Relaxed structures from a DFT study of interstitial Si at the 30° Shockley partial in Si (Fd-3m)

They can include metastable forms and reference structures, such as a clean host or a free molecule. Learned potentials proposed many of the starting structures, and made any amorphous part.

The defect in the dipole's cell (Si577), relaxed in r2SCAN:
577
Lattice="20.5541 -18.8822 0.9265 19.5229 18.8822 -0.7957 0 0 15.3992" pbc="T T T"
Si 11.992 9.032 -0.317
Si 27.572 9.814 -0.256
Si 25.387 6.667 -0.168
Si 25.364 9.016 -0.18
Si 14.231 9.814 -0.201
Si 14.256 12.182 -0.181
Si 16.547 3.533 -0.082
Si 23.23 3.528 -0.063
Si 16.498 5.89 -0.15
Si 23.176 5.881 -0.119
Si 18.724 6.668 -0.121
Si 18.706 9.024 -0.137
Si 20.93 9.807 -0.132
Si 20.939 12.163 -0.105
Si 23.159 12.948 -0.13
Si 16.5 12.953 -0.116
Si 23.195 15.305 -0.066
Si 21.021 2.74 -0.041
Si 16.558 15.311 -0.044
Si 18.8 16.109 -0.017
Si 12.378 -0.412 0.142
Si 18.915 -0.397 0.087
Si 14.548 0.389 0.07
Si 21.121 0.386 0.071
Si 12.421 -2.78 0.266
Si 25.751 -2.744 0.253
Si 28.088 -6.66 0.403
Si 10.289 -6.038 0.437
Si 10.284 -3.73 0.437
Si 30.333 -3.448 0.44
Si 30.325 -5.838 0.502
Si 8.05 -6.734 0.561
Si 5.878 -2.772 0.671
Si 32.612 -2.733 0.802
Si 5.956 -0.392 0.847
Si 3.794 0.41 0.937
Si 32.911 -0.389 1.143
Si 39.541 -0.404 1.073
Si 37.342 0.4 1.127
Si 4.068 2.764 1.16
Si 6.336 3.53 1.241
Si 6.379 5.894 1.318
Si 33.131 3.593 1.421
Si 30.902 2.886 1.543
Si 33.143 5.935 1.47
Si 8.627 6.648 1.518
Si 28.716 6.692 1.628
Si 28.696 9.037 1.643
Si 10.874 9.844 1.581
Si 9.187 -0.626 1.717
Si 10.95 2.694 1.681
Si 13.136 5.881 1.681
Si 26.512 5.89 1.746
Si 15.356 9.032 1.736
Si 30.878 0.567 1.771
Si 13.173 3.517 1.763
Si 26.562 3.537 1.799
Si 19.842 5.88 1.812
Si 15.366 6.67 1.759
Si 22.06 6.663 1.803
Si 22.038 9.016 1.789
Si 17.589 9.809 1.784
Si 24.254 9.797 1.753
Si 24.255 12.146 1.776
Si 17.607 12.168 1.811
Si 19.837 12.954 1.829
Si 28.813 -0.415 1.918
Si 17.678 2.744 1.864
Si 24.36 2.741 1.862
Si 19.896 3.526 1.871
Si 19.888 15.311 1.899
Si 22.114 16.106 1.882
Si 15.594 -0.401 2.043
Si 22.279 -0.4 1.989
Si 11.246 0.368 2.038
Si 17.799 0.391 2.006
Si 24.488 0.388 1.959
Si 17.976 -16.111 2.084
Si 20.2 -15.321 2.069
Si 20.243 -12.962 2.148
Si 20.176 -3.535 2.114
Si 15.723 -2.754 2.128
Si 22.394 -2.753 2.121
Si 15.828 -12.156 2.197
Si 22.472 -12.179 2.165
Si 15.823 -9.808 2.225
Si 22.487 -9.819 2.195
Si 18.039 -9.025 2.19
Si 24.719 -9.042 2.243
Si 18.015 -6.672 2.178
Si 24.705 -6.681 2.222
Si 13.57 -5.908 2.242
Si 20.232 -5.889 2.17
Si 13.526 -3.554 2.192
Si 26.892 -3.534 2.219
Si 11.391 -9.071 2.35
Si 26.936 -5.895 2.3
Si 9.17 -2.886 2.328
Si 29.12 -2.729 2.297
Si 29.2 -9.851 2.403
Si 11.376 -6.732 2.372
Si 31.444 -6.655 2.467
Si 6.943 -5.957 2.5
Si 6.962 -3.619 2.545
Si 33.693 -5.9 2.663
Si 33.735 -3.531 2.736
Si 7.259 0.365 2.696
Si 36.008 -2.782 2.818
Si 2.725 -0.407 2.854
Si 0.538 0.401 2.903
Si 36.242 -0.428 3.042
Si 34.064 0.435 3.103
Si 7.48 2.706 3.15
Si 34.214 2.783 3.32
Si 32.044 6.7 3.423
Si 9.749 3.433 3.536
Si 29.836 3.618 3.537
Si 9.754 5.825 3.477
Si 11.992 9.032 3.533
Si 29.821 5.953 3.553
Si 11.988 6.651 3.578
Si 14.23 9.817 3.649
Si 27.582 9.809 3.583
Si 14.317 2.736 3.729
Si 27.667 2.761 3.732
Si 16.494 5.884 3.7
Si 23.182 5.88 3.725
Si 18.721 6.665 3.728
Si 25.394 6.668 3.675
Si 18.706 9.022 3.711
Si 25.37 9.019 3.666
Si 20.931 9.807 3.716
Si 14.252 12.187 3.673
Si 20.945 12.164 3.742
Si 23.168 12.95 3.716
Si 16.496 12.953 3.739
Si 21.026 2.74 3.803
Si 16.543 3.526 3.768
Si 23.234 3.526 3.779
Si 16.551 15.311 3.815
Si 23.216 15.308 3.778
Si 18.79 16.109 3.836
Si 18.951 -0.397 3.921
Si 25.573 -0.398 3.923
Si 14.438 0.386 3.949
Si 21.154 0.387 3.902
Si 27.766 0.402 3.859
Si 31.641 1.189 3.85
Si 21.281 -16.114 3.991
Si 16.904 -15.284 4.02
Si 23.522 -15.321 4.018
Si 19.053 -2.751 4.028
Si 12.226 -0.43 4.047
Si 23.578 -12.962 4.093
Si 16.935 -12.936 4.105
Si 19.148 -12.157 4.082
Si 19.153 -9.805 4.112
Si 21.374 -9.027 4.117
Si 21.352 -6.672 4.103
Si 16.901 -5.894 4.105
Si 23.577 -5.895 4.132
Si 16.846 -3.541 4.052
Si 23.524 -3.539 4.068
Si 12.415 -2.776 4.123
Si 25.746 -2.749 4.11
Si 25.82 -12.188 4.16
Si 12.511 -9.847 4.243
Si 25.842 -9.821 4.183
Si 14.714 -9.034 4.162
Si 14.692 -6.684 4.155
Si 28.082 -9.041 4.3
Si 28.084 -6.662 4.256
Si 10.245 -5.918 4.292
Si 10.226 -3.557 4.299
Si 30.307 -3.449 4.302
Si 8.046 -6.727 4.406
Si 30.322 -5.839 4.357
Si 5.919 -2.792 4.512
Si 6.135 -0.43 4.634
Si 32.593 -2.753 4.664
Si 3.929 0.392 4.741
Si 39.498 -0.404 4.939
Si 37.307 0.403 4.996
Si 4.087 2.756 4.999
Si 32.962 -0.436 5.1
Si 6.349 3.52 5.075
Si 6.387 5.888 5.159
Si 33.166 3.625 5.276
Si 33.158 5.962 5.335
Si 8.632 6.647 5.363
Si 10.875 9.845 5.431
Si 10.923 2.68 5.544
Si 30.976 2.88 5.479
Si 13.127 5.87 5.533
Si 28.701 6.704 5.491
Si 28.691 9.045 5.493
Si 13.158 3.502 5.616
Si 26.501 5.89 5.597
Si 15.36 6.662 5.608
Si 22.062 6.662 5.648
Si 15.355 9.026 5.583
Si 22.038 9.014 5.636
Si 17.59 9.804 5.632
Si 24.253 9.795 5.6
Si 24.251 12.143 5.628
Si 17.683 2.744 5.709
Si 24.34 2.741 5.714
Si 19.899 3.526 5.716
Si 26.538 3.537 5.651
Si 19.845 5.88 5.658
Si 17.612 12.163 5.658
Si 19.841 12.952 5.674
Si 19.896 15.31 5.74
Si 22.124 16.108 5.721
Si 15.63 -0.402 5.847
Si 28.868 -0.394 5.815
Si 17.825 0.392 5.825
Si 24.446 0.387 5.831
Si 17.958 -16.108 5.933
Si 20.186 -15.317 5.929
Si 22.248 -0.403 5.852
Si 20.238 -12.96 6
Si 22.467 -12.175 6.018
Si 15.842 -12.145 6.047
Si 22.485 -9.817 6.047
Si 18.043 -9.02 6.043
Si 18.014 -6.67 6.033
Si 20.23 -5.889 6.022
Si 13.532 -3.558 6.04
Si 20.172 -3.536 5.966
Si 15.729 -2.756 5.97
Si 22.388 -2.755 5.973
Si 11.09 0.348 5.986
Si 15.829 -9.8 6.079
Si 24.717 -9.04 6.096
Si 24.705 -6.679 6.074
Si 13.575 -5.912 6.084
Si 26.893 -3.531 6.073
Si 30.978 0.548 6.088
Si 11.389 -9.075 6.17
Si 11.379 -6.737 6.17
Si 26.936 -5.893 6.154
Si 29.118 -2.717 6.167
Si 29.202 -9.852 6.252
Si 31.444 -6.653 6.321
Si 9.144 -2.875 6.304
Si 6.936 -5.96 6.353
Si 6.944 -3.623 6.423
Si 33.692 -5.892 6.517
Si 33.733 -3.521 6.603
Si 7.096 0.394 6.647
Si 36.003 -2.76 6.672
Si 2.78 -0.404 6.65
Si 0.587 0.4 6.711
Si 36.219 -0.4 6.927
Si 9.144 -0.623 6.959
Si 34.029 0.429 7.05
Si 7.452 2.724 7.019
Si 34.185 2.792 7.179
Si 9.747 5.831 7.331
Si 32.023 6.716 7.276
Si 9.735 3.442 7.392
Si 29.775 3.599 7.427
Si 29.805 5.945 7.405
Si 11.985 6.651 7.429
Si 11.993 9.031 7.381
Si 27.569 9.817 7.427
Si 16.499 5.888 7.548
Si 25.382 6.668 7.526
Si 25.363 9.017 7.515
Si 14.233 9.812 7.496
Si 14.259 12.18 7.516
Si 14.331 2.736 7.574
Si 27.616 2.751 7.588
Si 16.549 3.532 7.614
Si 23.222 3.527 7.632
Si 23.172 5.88 7.576
Si 18.725 6.666 7.576
Si 18.708 9.023 7.56
Si 20.931 9.806 7.564
Si 20.941 12.162 7.592
Si 23.16 12.948 7.566
Si 16.503 12.953 7.582
Si 23.196 15.304 7.631
Si 27.737 0.398 7.707
Si 21.015 2.739 7.656
Si 16.563 15.312 7.655
Si 18.807 16.106 7.681
Si 21.294 -16.114 7.833
Si 12.379 -0.412 7.839
Si 18.913 -0.398 7.781
Si 25.553 -0.405 7.774
Si 14.549 0.389 7.767
Si 21.118 0.385 7.761
Si 16.885 -15.316 7.892
Si 23.534 -15.324 7.858
Si 23.584 -12.964 7.937
Si 19.138 -12.173 7.935
Si 16.838 -3.537 7.905
Si 23.518 -3.544 7.919
Si 19.046 -2.751 7.88
Si 16.917 -12.958 7.96
Si 25.826 -12.194 8.005
Si 19.146 -9.816 7.963
Si 25.845 -9.826 8.031
Si 14.706 -9.033 8.014
Si 21.369 -9.034 7.969
Si 14.681 -6.684 8.008
Si 21.349 -6.678 7.954
Si 16.891 -5.891 7.957
Si 23.573 -5.9 7.984
Si 12.421 -2.78 7.964
Si 25.738 -2.754 7.963
Si 12.492 -9.821 8.095
Si 28.084 -6.663 8.107
Si 10.288 -6.039 8.133
Si 10.284 -3.73 8.134
Si 28.083 -9.043 8.15
Si 8.049 -6.732 8.25
Si 30.32 -5.839 8.209
Si 30.324 -3.45 8.157
Si 5.879 -2.772 8.367
Si 32.592 -2.703 8.519
Si 5.957 -0.392 8.542
Si 3.794 0.41 8.633
Si 39.577 -0.41 8.768
Si 37.394 0.397 8.824
Si 32.821 -0.356 8.945
Si 4.07 2.764 8.859
Si 6.337 3.529 8.941
Si 6.38 5.894 9.018
Si 33.111 3.605 9.131
Si 33.133 5.944 9.177
Si 8.628 6.647 9.218
Si 30.897 2.878 9.337
Si 28.685 6.742 9.324
Si 28.68 9.074 9.339
Si 10.876 9.84 9.28
Si 9.187 -0.626 9.415
Si 10.952 2.694 9.379
Si 13.137 5.88 9.38
Si 26.496 5.899 9.446
Si 15.359 9.03 9.433
Si 24.253 9.799 9.449
Si 13.175 3.516 9.461
Si 26.52 3.545 9.51
Si 19.841 5.881 9.511
Si 15.368 6.668 9.457
Si 22.058 6.664 9.501
Si 22.037 9.017 9.487
Si 17.591 9.808 9.482
Si 24.254 12.148 9.474
Si 17.61 12.167 9.509
Si 19.84 12.951 9.527
Si 17.676 2.744 9.563
Si 24.326 2.745 9.569
Si 19.892 3.526 9.57
Si 19.893 15.308 9.597
Si 22.119 16.105 9.581
Si 15.594 -0.4 9.74
Si 22.239 -0.404 9.696
Si 28.818 -0.383 9.663
Si 11.246 0.367 9.736
Si 17.798 0.392 9.703
Si 24.431 0.391 9.675
Si 17.98 -16.115 9.79
Si 20.202 -15.318 9.775
Si 20.246 -12.961 9.849
Si 20.17 -3.539 9.816
Si 15.723 -2.753 9.828
Si 22.385 -2.756 9.824
Si 15.822 -12.159 9.899
Si 22.474 -12.178 9.866
Si 15.821 -9.81 9.927
Si 22.487 -9.819 9.896
Si 18.036 -9.028 9.891
Si 24.719 -9.041 9.944
Si 18.012 -6.675 9.879
Si 24.705 -6.68 9.924
Si 13.569 -5.905 9.941
Si 20.228 -5.893 9.871
Si 13.526 -3.552 9.891
Si 26.894 -3.53 9.925
Si 30.885 0.617 9.944
Si 11.385 -9.063 10.049
Si 26.936 -5.892 10.004
Si 9.17 -2.886 10.026
Si 29.118 -2.708 10.01
Si 29.202 -9.852 10.103
Si 11.374 -6.726 10.07
Si 31.451 -6.659 10.165
Si 6.942 -5.956 10.194
Si 6.961 -3.618 10.242
Si 33.699 -5.899 10.355
Si 33.744 -3.532 10.424
Si 7.257 0.363 10.395
Si 36.016 -2.773 10.511
Si 2.738 -0.409 10.555
Si 0.556 0.399 10.605
Si 36.3 -0.419 10.726
Si 34.133 0.381 10.798
Si 7.481 2.704 10.849
Si 34.202 2.76 11
Si 32.028 6.717 11.121
Si 9.75 3.432 11.235
Si 29.791 3.722 11.229
Si 9.755 5.824 11.177
Si 29.786 6.031 11.242
Si 11.994 9.029 11.232
Si 11.989 6.648 11.277
Si 14.232 9.813 11.345
Si 27.572 9.83 11.285
Si 14.318 2.737 11.429
Si 27.652 2.77 11.421
Si 16.494 5.885 11.401
Si 23.174 5.885 11.427
Si 18.721 6.665 11.429
Si 25.384 6.678 11.376
Si 18.707 9.023 11.411
Si 25.364 9.028 11.367
Si 20.932 9.806 11.416
Si 14.256 12.182 11.365
Si 20.946 12.164 11.443
Si 23.169 12.949 11.417
Si 16.499 12.952 11.435
Si 21.012 2.742 11.508
Si 16.543 3.527 11.469
Si 23.216 3.532 11.486
Si 16.555 15.31 11.508
Si 23.217 15.307 11.48
Si 18.795 16.105 11.534
Si 18.937 -0.397 11.625
Si 25.518 -0.399 11.625
Si 14.439 0.387 11.649
Si 21.133 0.389 11.61
Si 27.694 0.402 11.56
Si 21.289 -16.115 11.691
Si 16.887 -15.315 11.733
Si 23.528 -15.32 11.719
Si 19.049 -2.751 11.729
Si 12.226 -0.428 11.746
Si 16.92 -12.958 11.805
Si 23.581 -12.961 11.794
Si 19.139 -12.172 11.781
Si 19.145 -9.816 11.812
Si 21.369 -9.034 11.817
Si 21.348 -6.678 11.804
Si 16.9 -5.893 11.805
Si 23.573 -5.899 11.833
Si 16.844 -3.541 11.753
Si 23.519 -3.542 11.769
Si 12.415 -2.774 11.822
Si 25.739 -2.746 11.812
Si 25.822 -12.187 11.86
Si 12.508 -9.834 11.942
Si 25.845 -9.82 11.883
Si 14.713 -9.029 11.862
Si 14.691 -6.68 11.854
Si 28.085 -9.04 12
Si 28.091 -6.66 11.953
Si 10.244 -5.913 11.992
Si 10.225 -3.553 11.999
Si 30.343 -3.452 11.992
Si 8.041 -6.712 12.107
Si 30.33 -5.84 12.051
Si 5.921 -2.796 12.213
Si 32.631 -2.734 12.347
Si 6.137 -0.433 12.337
Si 3.931 0.39 12.447
Si 30.934 0.617 12.413
Si 39.521 -0.409 12.641
Si 32.993 -0.401 12.687
Si 37.338 0.397 12.694
Si 4.092 2.754 12.699
Si 6.352 3.519 12.774
Si 33.14 3.614 12.946
Si 6.388 5.887 12.859
Si 33.143 5.951 13.019
Si 30.936 2.874 13.053
Si 8.633 6.646 13.063
Si 10.876 9.841 13.128
Si 10.923 2.68 13.245
Si 13.127 5.87 13.234
Si 28.685 6.745 13.193
Si 28.682 9.075 13.198
Si 13.158 3.502 13.317
Si 26.535 3.547 13.343
Si 26.496 5.901 13.296
Si 15.36 6.663 13.309
Si 15.355 9.028 13.284
Si 22.037 9.016 13.339
Si 17.589 9.805 13.332
Si 24.252 9.797 13.304
Si 24.25 12.145 13.332
Si 28.99 -0.353 13.41
Si 17.681 2.746 13.413
Si 24.337 2.747 13.412
Si 19.895 3.528 13.423
Si 19.844 5.882 13.362
Si 22.061 6.664 13.353
Si 17.611 12.164 13.358
Si 19.841 12.952 13.376
Si 19.895 15.31 13.443
Si 22.124 16.107 13.423
Si 17.821 0.393 13.532
Si 24.423 0.392 13.534
Si 17.967 -16.115 13.64
Si 20.193 -15.317 13.627
Si 15.627 -0.4 13.55
Si 22.232 -0.403 13.557
Si 20.241 -12.959 13.699
Si 15.83 -12.154 13.745
Si 22.47 -12.173 13.717
Si 22.488 -9.813 13.746
Si 18.039 -9.025 13.742
Si 18.012 -6.673 13.732
Si 20.228 -5.892 13.722
Si 13.532 -3.556 13.74
Si 20.17 -3.538 13.666
Si 15.728 -2.754 13.67
Si 22.385 -2.755 13.674
Si 11.091 0.348 13.687
Si 15.824 -9.806 13.776
Si 24.722 -9.033 13.795
Si 24.714 -6.67 13.772
Si 13.575 -5.908 13.784
Si 26.949 -5.878 13.848
Si 26.916 -3.51 13.768
Si 29.153 -2.687 13.839
Si 11.388 -9.067 13.872
Si 11.379 -6.731 13.871
Si 29.203 -9.854 13.95
Si 31.447 -6.659 14.015
Si 9.144 -2.875 14.006
Si 6.936 -5.96 14.061
Si 6.944 -3.623 14.128
Si 33.695 -5.905 14.21
Si 33.742 -3.54 14.282
Si 7.097 0.393 14.35
Si 36.004 -2.77 14.366
Si 2.777 -0.405 14.358
Si 0.583 0.399 14.423
Si 36.211 -0.408 14.598
Si 34.029 0.419 14.649
Si 9.145 -0.623 14.662
Si 7.452 2.724 14.72
Si 34.182 2.781 14.848
Si 29.828 3.604 15.018
Si 9.747 5.831 15.031
Si 32.034 6.717 14.967
Si 9.735 3.442 15.092
Si 29.82 5.945 15.065
Si 11.984 6.652 15.129
Si 27.812 0.416 15.333
Si 14.329 2.737 15.276
Si 27.659 2.768 15.256
Si 25.607 -0.393 15.429
Si 21.298 -16.115 15.531
Si 16.879 -15.315 15.584
Si 23.537 -15.324 15.556
Si 23.584 -12.964 15.636
Si 19.137 -12.172 15.632
Si 16.839 -3.536 15.605
Si 23.527 -3.536 15.614
Si 19.046 -2.75 15.58
Si 16.916 -12.958 15.656
Si 25.826 -12.194 15.703
Si 19.147 -9.815 15.662
Si 25.846 -9.824 15.729
Si 14.709 -9.03 15.712
Si 21.371 -9.032 15.667
Si 14.682 -6.682 15.706
Si 21.353 -6.675 15.652
Si 16.892 -5.89 15.656
Si 23.579 -5.894 15.68
Si 12.497 -9.82 15.793
Si 28.085 -9.041 15.847
